Relaxed surfaces of SiNi5Te2 (I4/mmm)

Miller indices refer to the conventional cell with roughly a = 3.6 Å, c = 19.0 Å. A slab's termination, or an adsorbate's site, needn't be the most stable one. Unless it was free, the lattice is the bulk crystal's, which may come from another functional.

A (001) slab (5 Ni, 1 Si and 2 Te atoms), relaxed in r2SCAN:
8
Lattice="3.6235 0 0 0 3.6235 0 0 0 20.9104" pbc="T T F"
Te 0 0 7.129
Ni 1.812 0 8.852
Ni 0 1.812 8.852
Ni 0 0 10.455
Si 1.812 1.812 10.455
Ni 1.812 0 12.059
Ni 0 1.812 12.059
Te 0 0 13.781

A (001) slab with H added as an adsorbate (1 H, 20 Ni, 4 Si and 8 Te atoms), relaxed in r2SCAN with the first 20 atoms held:
33
Lattice="7.2469 0 0 0 7.2469 0 0 0 20.9104" pbc="T T F"
Te 0 0 5.879
Te 3.623 0 5.879
Te 0 3.623 5.879
Te 3.623 3.623 5.879
Ni 1.812 0 7.602
Ni 5.435 0 7.602
Ni 0 1.812 7.602
Ni 3.623 1.812 7.602
Ni 1.812 3.623 7.602
Ni 5.435 3.623 7.602
Ni 0 5.435 7.602
Ni 3.623 5.435 7.602
Ni 0 0 9.205
Ni 3.623 0 9.205
Si 1.812 1.812 9.205
Si 5.435 1.812 9.205
Ni 0 3.623 9.205
Ni 3.623 3.623 9.205
Si 1.812 5.435 9.205
Si 5.435 5.435 9.205
Ni 0 5.435 10.731
Ni 3.623 1.812 10.804
Ni 1.806 3.63 10.815
Ni 5.441 3.63 10.815
Ni 3.623 5.435 10.801
Ni 1.806 7.24 10.815
Ni 5.441 7.24 10.815
Ni 0 1.812 10.869
Te 3.623 0.002 12.524
H 0 1.813 12.454
Te 3.623 3.622 12.524
Te 0 3.783 12.574
Te 0 7.087 12.573

A (001) slab with H added as an adsorbate (1 H, 20 Ni, 4 Si and 8 Te atoms), relaxed in r2SCAN with the first 20 atoms held:
33
Lattice="7.2469 0 0 0 7.2469 0 0 0 20.9104" pbc="T T F"
Te 0 0 5.879
Te 3.623 0 5.879
Te 0 3.623 5.879
Te 3.623 3.623 5.879
Ni 1.812 0 7.602
Ni 5.435 0 7.602
Ni 0 1.812 7.602
Ni 3.623 1.812 7.602
Ni 1.812 3.623 7.602
Ni 5.435 3.623 7.602
Ni 0 5.435 7.602
Ni 3.623 5.435 7.602
Ni 0 0 9.205
Ni 3.623 0 9.205
Si 1.812 1.812 9.205
Si 5.435 1.812 9.205
Ni 0 3.623 9.205
Ni 3.623 3.623 9.205
Si 1.812 5.435 9.205
Si 5.435 5.435 9.205
Ni 1.786 0.002 10.77
Ni 0.002 1.786 10.77
Ni 3.605 1.812 10.811
Ni 1.812 3.605 10.811
Ni 5.428 3.611 10.799
Ni 3.611 5.428 10.799
Ni 7.244 5.45 10.842
Ni 5.45 7.244 10.842
Te 3.63 3.63 12.529
Te 7.244 3.575 12.503
Te 3.575 7.244 12.503
Te 7.143 7.143 12.728
H 6.141 6.141 13.725

A (001) slab with H added as an adsorbate (1 H, 20 Ni, 4 Si and 8 Te atoms), relaxed in r2SCAN with the first 20 atoms held:
33
Lattice="7.2469 0 0 0 7.2469 0 0 0 20.9104" pbc="T T F"
Te 0 0 5.879
Te 3.623 0 5.879
Te 0 3.623 5.879
Te 3.623 3.623 5.879
Ni 1.812 0 7.602
Ni 5.435 0 7.602
Ni 0 1.812 7.602
Ni 3.623 1.812 7.602
Ni 1.812 3.623 7.602
Ni 5.435 3.623 7.602
Ni 0 5.435 7.602
Ni 3.623 5.435 7.602
Ni 0 0 9.205
Ni 3.623 0 9.205
Si 1.812 1.812 9.205
Si 5.435 1.812 9.205
Ni 0 3.623 9.205
Ni 3.623 3.623 9.205
Si 1.812 5.435 9.205
Si 5.435 5.435 9.205
Ni 5.435 0.018 10.805
Ni 5.435 3.606 10.805
Ni 0.018 5.435 10.805
Ni 3.606 5.435 10.805
Ni 1.812 0.028 10.863
Ni 0.028 1.812 10.863
Ni 3.595 1.812 10.863
Ni 1.812 3.595 10.863
H 1.812 1.812 11.207
Te 3.665 3.665 12.564
Te 7.206 3.665 12.564
Te 3.665 7.206 12.564
Te 7.206 7.206 12.564

A (001) slab with O added as an adsorbate (20 Ni, 1 O, 4 Si and 8 Te atoms), relaxed in r2SCAN with the first 20 atoms held:
33
Lattice="7.2469 0 0 0 7.2469 0 0 0 20.9104" pbc="T T F"
Te 0 0 5.879
Te 3.623 0 5.879
Te 0 3.623 5.879
Te 3.623 3.623 5.879
Ni 1.812 0 7.602
Ni 5.435 0 7.602
Ni 0 1.812 7.602
Ni 3.623 1.812 7.602
Ni 1.812 3.623 7.602
Ni 5.435 3.623 7.602
Ni 0 5.435 7.602
Ni 3.623 5.435 7.602
Ni 0 0 9.205
Ni 3.623 0 9.205
Si 1.812 1.812 9.205
Si 5.435 1.812 9.205
Ni 0 3.623 9.205
Ni 3.623 3.623 9.205
Si 1.812 5.435 9.205
Si 5.435 5.435 9.205
Ni 0 1.812 10.722
Ni 0 5.435 10.695
Ni 3.623 1.812 10.814
Ni 3.623 5.435 10.825
Ni 1.79 0.004 10.86
Ni 5.457 0.004 10.86
Ni 1.79 3.619 10.86
Ni 5.457 3.619 10.86
Te 3.623 3.626 12.544
Te 3.623 7.244 12.544
Te 0 0.033 12.605
Te 0 3.59 12.605
O 0 1.812 13.621

A (001) slab with O added as an adsorbate (20 Ni, 1 O, 4 Si and 8 Te atoms), relaxed in r2SCAN with the first 20 atoms held:
33
Lattice="7.2469 0 0 0 7.2469 0 0 0 20.9104" pbc="T T F"
Te 0 0 5.879
Te 3.623 0 5.879
Te 0 3.623 5.879
Te 3.623 3.623 5.879
Ni 1.812 0 7.602
Ni 5.435 0 7.602
Ni 0 1.812 7.602
Ni 3.623 1.812 7.602
Ni 1.812 3.623 7.602
Ni 5.435 3.623 7.602
Ni 0 5.435 7.602
Ni 3.623 5.435 7.602
Ni 0 0 9.205
Ni 3.623 0 9.205
Si 1.812 1.812 9.205
Si 5.435 1.812 9.205
Ni 0 3.623 9.205
Ni 3.623 3.623 9.205
Si 1.812 5.435 9.205
Si 5.435 5.435 9.205
Ni 1.842 0 10.821
Ni 5.405 0 10.821
Ni 0 1.842 10.821
Ni 3.623 1.811 10.809
Ni 1.811 3.623 10.809
Ni 5.436 3.623 10.809
Ni 0 5.405 10.821
Ni 3.623 5.436 10.809
Te 0 0 12.422
Te 3.623 3.623 12.527
Te 3.623 0 12.56
Te 0 3.623 12.56
O 0 0 14.245
